Relaxed structures from a DFT study of one Au atom on free-standing monolayer 1H-WS2 with two neighbouring empty S columns

They can include metastable forms and reference structures, such as a clean host or a free molecule. Learned potentials proposed many of the starting structures, and made any amorphous part.

A slab (AuS50W27, net moment 1 μB), relaxed in r2SCAN+rVV10:
78
Lattice="14.2655 8.2362 0 -14.2655 8.2362 0 0 0 17" pbc="T T F"
S 7.142 4.127 6.645
S -8.766 9.601 6.648
S -5.549 9.605 6.647
S 2.189 1.278 6.69
S -2.324 4.013 6.706
S 0.745 3.999 6.696
S -5.536 4.108 6.672
S 3.934 4.089 6.653
S -3.956 6.838 6.665
S -0.791 6.826 6.68
S 2.367 6.841 6.661
S -10.464 6.901 6.684
S -7.175 6.864 6.656
S 5.56 6.873 6.655
S 8.801 6.897 6.675
S -2.358 9.618 6.656
S 0.794 9.617 6.663
S 3.947 9.635 6.661
S 7.164 9.619 6.666
S 10.449 9.612 6.701
S -3.922 12.382 6.652
S 5.509 12.377 6.668
S -0.731 12.451 6.665
S 2.29 12.458 6.681
S -2.152 15.203 6.686
W 3.909 2.256 8.213
W -7.151 5.037 8.221
W -3.95 5.007 8.237
W 2.363 4.999 8.226
W 5.543 5.027 8.204
W -8.781 7.785 8.214
W -5.563 7.77 8.21
W -2.375 7.775 8.224
W 0.792 7.773 8.225
W 3.959 7.784 8.213
W 7.165 7.784 8.217
W -7.149 10.522 8.199
W -3.952 10.534 8.206
W 5.545 10.536 8.219
W 8.758 10.518 8.235
W -0.775 10.554 8.219
W 2.352 10.563 8.223
W -5.519 13.28 8.208
W -2.329 13.309 8.227
W 3.898 13.309 8.23
W 0.742 13.467 8.245
W -2.245 2.213 8.289
W 0.677 2.21 8.287
W -0.783 4.986 8.259
W -12.099 7.724 8.255
W 10.418 7.799 8.254
W -0.646 15.87 8.327
S -5.556 4.116 9.785
S -2.36 4.059 9.813
S 0.794 4.055 9.815
S 3.958 4.092 9.767
S 7.139 4.12 9.758
S 2.381 6.85 9.777
S -10.434 6.895 9.785
S -7.173 6.873 9.772
S -3.97 6.859 9.779
S -0.792 6.858 9.793
S 5.557 6.863 9.765
S 8.768 6.871 9.776
S -11.968 9.538 9.801
S -8.749 9.611 9.762
S -5.555 9.613 9.759
S -2.369 9.626 9.774
S 0.792 9.62 9.78
S 3.95 9.628 9.775
S 7.146 9.612 9.779
S 10.376 9.606 9.813
S -3.94 12.363 9.768
S -0.743 12.427 9.789
S 2.297 12.447 9.786
S 5.515 12.373 9.776
S -2.236 15.098 9.857
Au -0.756 1.209 10.355

A slab (AuS50W27, net moment 1 μB), relaxed in r2SCAN+rVV10:
78
Lattice="14.2655 8.2362 0 -14.2655 8.2362 0 0 0 17" pbc="T T F"
S 3.932 4.103 6.647
S 7.146 4.144 6.645
S 5.544 6.886 6.647
S 2.202 1.279 6.69
S -2.331 4.013 6.681
S 0.745 3.983 6.683
S -5.539 4.138 6.664
S -0.791 6.841 6.668
S 2.357 6.849 6.656
S -10.429 6.904 6.696
S -7.157 6.888 6.661
S -3.947 6.859 6.66
S 8.763 6.907 6.652
S 12.091 7.03 6.686
S -8.757 9.621 6.652
S -5.533 9.637 6.654
S 0.79 9.646 6.672
S 3.945 9.649 6.665
S 7.151 9.644 6.656
S 10.418 9.636 6.665
S -2.352 9.653 6.665
S -3.891 12.432 6.675
S 5.516 12.397 6.68
S -0.716 12.502 6.7
S 2.315 12.475 6.706
W -2.231 2.167 8.245
W 3.909 2.279 8.213
W -3.941 5.015 8.223
W -0.79 4.98 8.229
W 2.352 4.997 8.214
W 5.539 5.042 8.199
W -7.137 5.058 8.225
W 8.742 5.075 8.208
W -8.754 7.805 8.226
W -5.544 7.795 8.213
W -2.368 7.792 8.219
W 0.787 7.783 8.221
W 3.949 7.792 8.211
W 7.148 7.805 8.206
W 10.362 7.824 8.227
W -7.14 10.545 8.204
W 5.547 10.55 8.224
W 8.753 10.546 8.219
W -3.941 10.572 8.217
W -0.777 10.584 8.234
W 2.362 10.57 8.237
W 0.64 2.154 8.255
W -12.013 7.739 8.287
W 13.422 8.001 8.326
W 3.928 13.324 8.259
W -2.301 13.382 8.254
W 0.795 13.443 8.289
S 2.277 1.361 9.801
S -2.337 4.024 9.786
S 0.755 4.011 9.784
S -5.538 4.134 9.781
S 3.949 4.112 9.762
S 7.138 4.144 9.758
S -0.792 6.848 9.776
S 2.366 6.846 9.772
S -10.357 6.919 9.815
S -7.142 6.896 9.777
S -3.952 6.866 9.775
S 5.548 6.877 9.759
S 8.738 6.901 9.768
S -8.743 9.64 9.767
S -5.543 9.64 9.765
S -2.367 9.641 9.779
S 0.787 9.625 9.785
S 3.956 9.627 9.78
S 7.153 9.63 9.774
S 10.391 9.637 9.789
S -3.929 12.417 9.775
S -0.757 12.441 9.813
S 2.336 12.421 9.813
S 5.544 12.38 9.793
S 11.959 7.01 9.857
Au 0.67 15.235 10.355

A slab (AuS50W27, net moment 1 μB), relaxed in r2SCAN+rVV10:
78
Lattice="14.2655 8.2362 0 -14.2655 8.2362 0 0 0 17" pbc="T T F"
S -2.333 4.192 6.748
S 7.217 4.175 6.747
S -8.669 9.619 6.733
S -5.477 9.645 6.74
S -3.851 12.396 6.747
S 3.998 4.149 6.764
S -5.53 4.162 6.774
S 2.42 6.824 6.804
S -7.171 6.911 6.789
S -3.94 6.913 6.757
S -0.737 6.866 6.783
S 5.626 6.908 6.762
S 8.852 6.931 6.763
S -10.507 6.963 6.841
S -2.297 9.629 6.754
S 0.86 9.596 6.787
S 4.011 9.618 6.779
S 7.203 9.658 6.759
S 10.465 9.669 6.773
S -0.669 12.39 6.763
S 2.387 12.394 6.79
S 5.539 12.401 6.79
S -2.151 15.162 6.761
S 0.797 0.568 6.871
S 0.8 3.942 6.892
W -7.126 5.07 8.336
W -3.957 5.103 8.331
W 5.627 5.081 8.316
W -5.527 7.828 8.316
W -2.337 7.809 8.328
W 4.025 7.782 8.34
W 7.228 7.828 8.315
W 10.473 7.83 8.32
W -0.721 10.53 8.337
W 5.598 10.545 8.335
W -7.049 10.564 8.298
W -3.883 10.556 8.305
W 8.788 10.562 8.327
W -5.444 13.315 8.298
W -2.249 13.291 8.323
W -2.287 2.486 8.354
W 2.443 5.006 8.381
W -0.775 5.059 8.369
W -12.169 7.448 8.446
W 0.842 7.772 8.353
W -8.753 7.856 8.358
W 2.428 10.524 8.352
W -10.031 10.65 8.372
W 0.847 13.286 8.377
W 3.941 13.302 8.371
W -0.463 15.685 8.391
W 0.128 2.225 8.482
S 0.778 4.054 9.95
S -5.528 4.156 9.886
S -7.132 6.914 9.882
S -3.95 6.925 9.889
S -0.763 6.897 9.915
S 2.435 6.859 9.914
S 5.649 6.9 9.884
S 8.844 6.915 9.853
Au -11.809 9.65 9.887
S -2.325 9.636 9.889
S 0.847 9.603 9.907
S 4.027 9.612 9.905
S 7.211 9.642 9.889
S -8.59 9.663 9.934
S -5.478 9.66 9.869
S 10.444 9.652 9.892
S -7.029 12.407 9.864
S -3.873 12.387 9.864
S -0.708 12.374 9.928
S 2.395 12.368 9.947
S 5.568 12.379 9.901
S -2.24 15.11 9.908
S -2.374 4.206 9.95
S 4.061 4.172 9.951
S -10.387 6.899 9.963
S 0.221 0.535 10.267

A slab (AuS50W27, net moment 1 μB), relaxed in r2SCAN+rVV10:
78
Lattice="14.2655 8.2362 0 -14.2655 8.2362 0 0 0 17" pbc="T T F"
S 0.215 0.543 6.733
S 4.06 4.17 7.05
S -10.386 6.899 7.038
S 0.779 4.055 7.053
S -5.527 4.156 7.115
S -2.373 4.206 7.052
S -7.132 6.913 7.12
S -3.95 6.925 7.112
S -0.763 6.897 7.086
S 2.435 6.859 7.087
S 5.649 6.899 7.116
S 8.845 6.915 7.148
Au -11.812 9.648 7.108
S -2.324 9.637 7.111
S 0.848 9.603 7.093
S 4.028 9.612 7.096
S 7.212 9.641 7.112
S -8.59 9.662 7.067
S -5.478 9.66 7.132
S 10.445 9.652 7.111
S -7.029 12.406 7.136
S -3.872 12.387 7.137
S -0.707 12.375 7.072
S 2.397 12.368 7.054
S 5.57 12.378 7.1
S -2.238 15.112 7.094
W 0.129 2.227 8.522
W -2.287 2.487 8.65
W 2.443 5.006 8.62
W -0.774 5.06 8.633
W -12.164 7.449 8.557
W 0.842 7.772 8.648
W -8.753 7.855 8.644
W 2.429 10.524 8.649
W -10.033 10.647 8.628
W 0.849 13.287 8.623
W 3.942 13.301 8.63
W -0.459 15.687 8.609
W -7.125 5.069 8.665
W -3.957 5.103 8.671
W 5.626 5.08 8.684
W -5.526 7.828 8.685
W -2.337 7.809 8.673
W 4.026 7.782 8.661
W 7.228 7.827 8.686
W 10.474 7.83 8.682
W -0.721 10.531 8.664
W 5.598 10.545 8.666
W -7.05 10.564 8.703
W -3.883 10.556 8.695
W 8.788 10.562 8.674
W -5.444 13.315 8.702
W -2.248 13.292 8.677
S 0.801 0.57 10.131
S 0.801 3.945 10.111
S 3.998 4.146 10.236
S -5.53 4.161 10.228
S 2.421 6.825 10.197
S -7.171 6.912 10.212
S -3.939 6.914 10.244
S -0.736 6.867 10.218
S 5.626 6.907 10.239
S 8.852 6.93 10.238
S -10.505 6.961 10.162
S -2.297 9.63 10.247
S 0.861 9.597 10.214
S 4.011 9.618 10.222
S 7.204 9.657 10.242
S 10.465 9.669 10.229
S -0.667 12.391 10.237
S 2.388 12.394 10.21
S 5.54 12.401 10.211
S -2.148 15.163 10.239
S -2.333 4.193 10.255
S 7.217 4.175 10.253
S -8.67 9.619 10.267
S -5.477 9.645 10.261
S -3.85 12.397 10.254

A slab (AuS50W27, net moment 1 μB), relaxed in r2SCAN+rVV10:
78
Lattice="14.2655 8.2362 0 -14.2655 8.2362 0 0 0 17" pbc="T T F"
Au 0.361 0.314 5.805
S 0.877 0.581 8.006
S 0.76 3.997 8.032
S 3.989 4.091 8.033
S -5.525 4.152 8.037
S -2.347 4.192 8
S 2.414 6.811 8.047
S -10.413 6.897 7.991
S -3.959 6.925 8.03
S -0.763 6.9 8.026
S 5.624 6.877 8.043
S -8.755 9.648 8.034
S 0.843 9.608 8.034
S 4.014 9.598 8.031
S 7.216 9.629 8.036
S -5.522 9.664 8.042
S -2.331 9.656 8.034
S 10.485 9.665 8.047
S -0.676 12.418 8.022
S 2.394 12.378 8.015
S 5.567 12.369 8.034
S -2.111 15.204 8.044
S 7.196 4.158 8.051
S -7.172 6.918 8.053
S 8.866 6.922 8.062
S -3.853 12.422 8.053
W 0.23 2.289 9.598
W 4.003 2.32 9.605
W -2.229 2.481 9.598
W 2.412 4.948 9.598
W -7.125 5.062 9.593
W -3.958 5.1 9.594
W -0.775 5.073 9.59
W 5.593 5.05 9.603
W -12.072 7.47 9.583
W -8.806 7.838 9.596
W -5.548 7.831 9.597
W -2.351 7.822 9.594
W 0.83 7.776 9.593
W 4.011 7.765 9.596
W 7.228 7.808 9.599
W 10.506 7.844 9.605
W 2.427 10.522 9.591
W 5.598 10.527 9.593
W -7.117 10.552 9.603
W -3.908 10.575 9.6
W -0.726 10.552 9.595
W 8.802 10.558 9.596
W -5.453 13.316 9.604
W -2.219 13.342 9.604
W 0.879 13.321 9.595
W 3.956 13.29 9.586
W -0.374 15.778 9.618
S 2.411 6.814 11.143
S -7.174 6.914 11.137
S 8.862 6.924 11.144
S 5.562 12.372 11.146
S 0.944 0.605 11.195
S 0.751 4.001 11.162
S 3.987 4.098 11.172
S -5.527 4.155 11.151
S -2.347 4.197 11.189
S 7.196 4.158 11.156
S -10.428 6.891 11.185
S -3.957 6.923 11.159
S -0.762 6.898 11.158
S 5.622 6.882 11.156
S -8.751 9.639 11.169
S 0.846 9.607 11.152
S 4.013 9.602 11.155
S 7.213 9.635 11.156
S -5.519 9.659 11.157
S -2.327 9.653 11.159
S 10.48 9.674 11.154
S -3.853 12.417 11.152
S -0.67 12.412 11.174
S 2.399 12.379 11.166
S -2.119 15.199 11.18

A slab (AuS50W27, net moment 1 μB), relaxed in r2SCAN+rVV10:
78
Lattice="14.2655 8.2362 0 -14.2655 8.2362 0 0 0 17" pbc="T T F"
S 12.081 6.978 5.841
S 2.176 1.26 5.892
S -2.343 3.998 5.899
S 0.729 3.979 5.898
S -5.55 4.108 5.89
S 3.922 4.08 5.886
S 7.131 4.12 5.89
S -3.967 6.841 5.89
S -0.807 6.832 5.893
S 2.352 6.826 5.893
S -10.458 6.883 5.897
S -7.18 6.865 5.893
S 5.543 6.86 5.892
S 8.772 6.886 5.89
S -8.774 9.597 5.886
S -5.556 9.612 5.892
S -2.368 9.63 5.889
S 0.779 9.617 5.89
S 3.938 9.621 5.89
S 7.153 9.612 5.889
S 10.429 9.61 5.882
S -3.919 12.395 5.89
S 2.288 12.449 5.899
S 5.51 12.363 5.893
S -0.731 12.468 5.882
W -2.206 2.151 7.444
W 3.884 2.246 7.439
W -7.155 5.03 7.448
W -3.955 4.993 7.447
W -0.804 4.971 7.45
W 2.339 4.971 7.448
W 5.525 5.017 7.445
W 8.743 5.051 7.442
W -8.793 7.781 7.448
W -5.566 7.769 7.447
W -2.384 7.776 7.447
W 0.775 7.766 7.448
W 3.942 7.772 7.447
W 7.155 7.78 7.444
W 10.408 7.806 7.439
W 13.532 7.816 7.429
W -7.161 10.518 7.445
W -3.953 10.548 7.444
W 5.54 10.525 7.447
W 8.762 10.516 7.445
W -0.781 10.572 7.445
W 2.344 10.556 7.447
W 3.9 13.295 7.45
W -2.304 13.352 7.439
W 0.757 13.491 7.444
W 0.595 2.14 7.454
W -12.117 7.686 7.454
S 2.188 1.266 8.95
S -2.345 3.995 8.994
S 0.732 3.984 8.999
S -5.549 4.106 9.003
S 3.926 4.074 8.999
S 7.133 4.122 8.997
S -3.967 6.842 9.004
S -0.807 6.835 9.003
S 2.354 6.828 9.003
S -10.451 6.883 8.998
S -7.178 6.865 9.003
S 5.546 6.859 8.998
S 8.776 6.886 8.994
S 12.092 6.984 9.03
S -8.778 9.604 8.999
S -5.555 9.614 8.998
S -2.368 9.633 9.002
S 0.778 9.619 9.003
S 3.938 9.621 9.004
S 7.155 9.61 9.002
S 10.431 9.604 9.004
S -3.917 12.399 8.994
S 2.284 12.449 8.994
S 5.513 12.361 9.003
S -0.735 12.473 9.004
Au 2.656 1.534 11.159

A slab (AuS50W27, net moment 1 μB), relaxed in r2SCAN+rVV10:
78
Lattice="14.2655 8.2362 0 -14.2655 8.2362 0 0 0 17" pbc="T T F"
S -2.363 4.035 6.44
S -5.567 4.125 6.444
S 7.144 4.125 6.433
S -3.977 6.852 6.444
S 5.546 6.858 6.438
S 8.775 6.893 6.431
S 12.097 7.011 6.415
S -5.546 9.615 6.438
S -2.362 9.619 6.433
S 0.784 9.598 6.442
S 3.942 9.603 6.443
S 7.138 9.619 6.436
S 10.384 9.623 6.415
S -3.898 12.406 6.436
S 2.329 12.414 6.439
S -0.725 12.452 6.423
S 0.732 3.954 6.479
S 3.929 4.06 6.466
S -0.804 6.814 6.454
S 2.353 6.796 6.463
S -10.466 6.89 6.489
S -7.201 6.879 6.468
S -8.776 9.605 6.468
S 5.507 12.369 6.456
S -12.118 9.448 6.595
W 0.477 2.075 8.03
W -2.289 2.192 7.982
W 2.345 4.946 8.03
W -7.164 5.034 8.012
W -3.969 5.01 8
W -0.809 4.955 8.015
W 5.549 5.029 7.999
W 8.757 5.058 7.984
W -8.801 7.795 8.038
W -5.567 7.778 8.005
W -2.384 7.772 8.001
W 0.774 7.752 8.005
W 3.947 7.76 8.003
W 7.155 7.785 7.988
W 10.397 7.818 7.987
W 13.482 7.947 8.036
W -10.319 10.511 8.045
W -7.129 10.529 7.998
W 2.355 10.532 8.001
W 5.534 10.523 8.005
W 8.739 10.527 7.994
W -3.94 10.551 7.987
W -0.78 10.557 7.99
W 3.91 13.289 8.026
W -2.288 13.362 7.988
W 0.821 13.419 7.98
W -12.202 7.54 8.06
S 7.165 4.136 9.542
S 8.775 6.891 9.537
S -3.899 12.406 9.534
S -0.728 12.453 9.541
S 0.735 3.924 9.568
S -2.374 4.012 9.551
S -5.559 4.113 9.559
S 3.96 4.129 9.587
S -0.81 6.823 9.561
S 2.352 6.821 9.564
S -10.478 6.898 9.593
S -7.174 6.868 9.571
S -3.972 6.852 9.561
S 5.56 6.868 9.551
S 12.059 6.988 9.601
S -8.702 9.609 9.586
S -5.529 9.624 9.551
S -2.364 9.631 9.551
S 0.775 9.606 9.553
S 3.941 9.603 9.562
S 7.147 9.609 9.554
S 10.389 9.614 9.555
S 2.3 12.407 9.56
S 5.515 12.354 9.574
S -13.128 8.872 9.839
Au 3.006 1.756 10.585

A slab (AuS50W27, net moment 1 μB), relaxed in r2SCAN+rVV10:
78
Lattice="14.2655 8.2362 0 -14.2655 8.2362 0 0 0 17" pbc="T T F"
Au 2.633 1.552 5.842
S 2.178 1.261 8.05
S -2.353 3.988 8.006
S 0.724 3.978 8.001
S -5.558 4.099 7.996
S 3.917 4.067 8.001
S 7.125 4.115 8.002
S -3.976 6.835 7.996
S -0.816 6.829 7.996
S 2.345 6.822 7.997
S -10.461 6.877 8.001
S -7.187 6.859 7.997
S 5.537 6.853 8.001
S 8.769 6.879 8.006
S 12.084 6.976 7.969
S -8.787 9.597 8.001
S -5.564 9.607 8.001
S -2.377 9.626 7.998
S 0.77 9.612 7.996
S 3.93 9.614 7.996
S 7.147 9.603 7.998
S 10.424 9.597 7.995
S -3.925 12.392 8.006
S 2.276 12.442 8.006
S 5.504 12.354 7.996
S -0.744 12.465 7.995
W 0.586 2.136 9.546
W -12.127 7.681 9.546
W 3.891 13.289 9.55
W -2.214 2.146 9.555
W 3.876 2.24 9.561
W -7.164 5.023 9.552
W -3.963 4.986 9.552
W -0.813 4.965 9.55
W 2.331 4.965 9.551
W 5.517 5.01 9.555
W 8.734 5.044 9.557
W -8.803 7.774 9.551
W -5.575 7.762 9.553
W -2.392 7.769 9.553
W 0.767 7.759 9.552
W 3.934 7.766 9.553
W 7.147 7.773 9.555
W 10.401 7.799 9.56
W -7.17 10.511 9.555
W -3.962 10.541 9.555
W 2.335 10.549 9.552
W 5.531 10.518 9.553
W 8.754 10.509 9.554
W -0.789 10.564 9.555
W -2.313 13.344 9.56
W 0.747 13.484 9.555
W -0.739 16.04 9.57
S 2.168 1.254 11.108
S -2.352 3.991 11.101
S 0.72 3.974 11.103
S -5.559 4.101 11.109
S 3.913 4.073 11.113
S 7.122 4.113 11.109
S -3.976 6.834 11.109
S -0.815 6.825 11.107
S 2.344 6.82 11.107
S -10.468 6.876 11.102
S -7.189 6.858 11.106
S 5.535 6.853 11.107
S 8.764 6.879 11.109
S -8.783 9.591 11.113
S -5.565 9.605 11.107
S -2.377 9.623 11.11
S 0.771 9.61 11.109
S 3.93 9.614 11.109
S 7.145 9.605 11.11
S 10.422 9.603 11.117
S -3.928 12.388 11.109
S 2.279 12.442 11.101
S 5.501 12.356 11.106
S -0.74 12.461 11.118
S 12.073 6.97 11.158

A slab (AuS50W27, net moment 1 μB), relaxed in r2SCAN+rVV10:
78
Lattice="14.2655 8.2362 0 -14.2655 8.2362 0 0 0 17" pbc="T T F"
Au 0.686 15.244 6.646
S 11.976 7.021 7.143
S 2.295 1.372 7.199
S -2.32 4.035 7.214
S 0.772 4.022 7.215
S -5.521 4.145 7.219
S 3.966 4.123 7.237
S 7.156 4.155 7.242
S -10.339 6.929 7.185
S -7.125 6.907 7.222
S -3.935 6.876 7.225
S -0.775 6.859 7.224
S 2.383 6.857 7.228
S 5.565 6.888 7.241
S 8.755 6.912 7.231
S 0.804 9.636 7.216
S 3.972 9.638 7.221
S 7.17 9.641 7.226
S 10.409 9.648 7.211
S -8.725 9.651 7.233
S -5.525 9.651 7.235
S -2.35 9.652 7.222
S -3.912 12.428 7.225
S 2.353 12.432 7.187
S 5.561 12.39 7.207
S -0.74 12.452 7.187
W 0.657 2.165 8.745
W -11.995 7.75 8.712
W 13.439 8.011 8.674
W 3.945 13.335 8.741
W -2.285 13.392 8.747
W 0.812 13.454 8.712
W -2.214 2.178 8.755
W 3.926 2.29 8.786
W -3.924 5.026 8.776
W -0.772 4.991 8.77
W 2.369 5.008 8.786
W -7.12 5.069 8.775
W 5.556 5.053 8.801
W 8.759 5.086 8.791
W -8.737 7.816 8.774
W -5.527 7.806 8.787
W -2.351 7.803 8.781
W 0.804 7.794 8.78
W 3.966 7.803 8.789
W 7.165 7.816 8.794
W 10.38 7.834 8.772
W -7.123 10.556 8.795
W -3.924 10.582 8.783
W -0.76 10.594 8.766
W 2.379 10.581 8.764
W 5.564 10.561 8.776
W 8.77 10.557 8.78
S 2.219 1.29 10.31
S -2.314 4.023 10.319
S 0.763 3.994 10.316
S -5.522 4.148 10.336
S -10.412 6.915 10.304
S -7.14 6.899 10.338
S -3.93 6.87 10.339
S -0.774 6.852 10.332
S 2.375 6.859 10.343
S 8.78 6.918 10.347
S 12.108 7.041 10.315
S -8.74 9.632 10.347
S -5.516 9.648 10.345
S 10.435 9.647 10.335
S -2.336 9.663 10.335
S 0.807 9.657 10.328
S 3.962 9.66 10.335
S 7.168 9.655 10.343
S -3.875 12.443 10.325
S 5.534 12.408 10.32
S -0.699 12.512 10.3
S 2.332 12.487 10.294
S 3.949 4.114 10.352
S 7.163 4.155 10.354
S 5.562 6.897 10.352

A slab (AuS50W27, net moment 1 μB), relaxed in r2SCAN+rVV10:
78
Lattice="14.2655 8.2362 0 -14.2655 8.2362 0 0 0 17" pbc="T T F"
S 3.975 4.076 6.727
S -10.433 6.857 6.746
S 5.611 6.866 6.746
S -8.734 9.612 6.727
S -5.505 9.622 6.74
S -2.313 9.632 6.75
S 4 9.62 6.75
S -7.073 12.369 6.742
S 0.747 4.017 6.783
S -5.497 4.12 6.77
S -2.291 4.051 6.819
S -0.758 6.837 6.779
S 2.407 6.837 6.754
S -7.143 6.876 6.756
S -3.92 6.857 6.763
S 8.86 6.908 6.776
S 0.837 9.612 6.754
S 7.209 9.616 6.761
S 10.476 9.625 6.817
S -3.855 12.41 6.754
S 2.362 12.421 6.767
S 5.564 12.364 6.76
S -0.663 12.461 6.755
S -2.071 15.268 6.829
S -12.058 9.472 6.859
W -7.111 5.041 8.316
W -3.916 5.029 8.339
W 2.398 4.985 8.309
W 5.583 5.023 8.295
W -12.051 7.589 8.33
W -8.769 7.795 8.302
W -5.527 7.789 8.305
W -2.337 7.794 8.321
W 0.832 7.775 8.318
W 4.009 7.775 8.303
W 7.212 7.782 8.313
W -10.311 10.498 8.284
W -7.108 10.528 8.293
W 2.408 10.54 8.316
W 5.591 10.527 8.314
W 8.792 10.529 8.335
W -3.903 10.552 8.299
W -0.724 10.562 8.311
W -5.465 13.292 8.305
W -2.239 13.333 8.322
W 3.957 13.28 8.327
W 0.859 13.43 8.335
W -2.247 2.264 8.429
W 0.71 2.269 8.396
W -0.753 5.016 8.374
W 10.461 7.817 8.367
W -0.546 15.955 8.471
S 3.982 4.079 9.849
S -8.729 9.613 9.845
S -7.079 12.362 9.849
S -5.521 4.13 9.885
S -2.348 4.111 9.942
S 0.852 4.087 9.926
S 2.426 6.841 9.861
S -10.401 6.89 9.888
S -7.146 6.889 9.857
S -3.939 6.884 9.878
S -0.754 6.886 9.897
S 5.602 6.855 9.857
S 8.814 6.875 9.878
S -5.511 9.63 9.852
S -2.324 9.646 9.867
S 0.836 9.616 9.874
S 4 9.61 9.87
S 7.186 9.608 9.877
S 10.376 9.627 9.936
S -3.871 12.385 9.857
S -0.676 12.43 9.881
S 2.366 12.409 9.887
S 5.571 12.361 9.877
S -0.71 1.292 10.016
S -2.176 15.101 9.958
Au -11.896 9.471 10.273

A slab (AuS50W27, net moment 1 μB), relaxed in r2SCAN+rVV10:
78
Lattice="14.2655 8.2362 0 -14.2655 8.2362 0 0 0 17" pbc="T T F"
Au -0.725 1.207 6.645
S -2.203 15.096 7.142
S -5.525 4.114 7.215
S -2.329 4.057 7.186
S 0.825 4.054 7.184
S 3.989 4.09 7.233
S 2.413 6.848 7.223
S -10.403 6.893 7.215
S -7.142 6.871 7.228
S -3.939 6.857 7.221
S -0.761 6.857 7.206
S 5.589 6.861 7.235
S 8.8 6.87 7.225
S -11.937 9.537 7.198
S -8.718 9.609 7.237
S -5.524 9.611 7.241
S -2.338 9.625 7.226
S 0.823 9.618 7.22
S 3.982 9.626 7.226
S 7.178 9.61 7.222
S 10.407 9.605 7.187
S -7.096 12.355 7.242
S -3.909 12.362 7.231
S -0.712 12.424 7.211
S 2.329 12.445 7.214
S 5.546 12.371 7.224
W -2.213 2.212 8.71
W 0.708 2.21 8.711
W -0.752 4.985 8.74
W -12.069 7.722 8.744
W 10.45 7.797 8.746
W -0.614 15.867 8.673
W -7.12 5.035 8.779
W -3.918 5.005 8.763
W 2.394 4.997 8.774
W 5.574 5.025 8.796
W -8.75 7.783 8.786
W -5.532 7.769 8.789
W -2.344 7.774 8.776
W 0.823 7.771 8.775
W 3.991 7.782 8.787
W 7.196 7.782 8.783
W -10.326 10.49 8.787
W -7.118 10.52 8.801
W -3.921 10.533 8.794
W 5.576 10.534 8.781
W 8.789 10.517 8.765
W -0.744 10.552 8.781
W 2.384 10.561 8.777
W -5.488 13.278 8.792
W -2.297 13.307 8.772
W 3.929 13.308 8.77
W 0.773 13.464 8.755
S -2.292 4.011 10.293
S 0.776 3.997 10.303
S -5.505 4.106 10.328
S 3.965 4.087 10.347
S -3.925 6.836 10.335
S -0.76 6.824 10.32
S 2.398 6.839 10.339
S -10.433 6.9 10.316
S -7.144 6.862 10.344
S 5.591 6.871 10.346
S 8.833 6.895 10.325
S -12.047 9.512 10.309
S -2.326 9.616 10.344
S 0.826 9.615 10.337
S 3.978 9.633 10.34
S 7.195 9.618 10.335
S 10.481 9.61 10.299
S -3.89 12.381 10.348
S -0.7 12.448 10.335
S 5.541 12.376 10.332
S 2.321 12.456 10.319
S -2.12 15.201 10.314
S -8.735 9.599 10.352
S -5.518 9.603 10.353
S -7.092 12.362 10.355
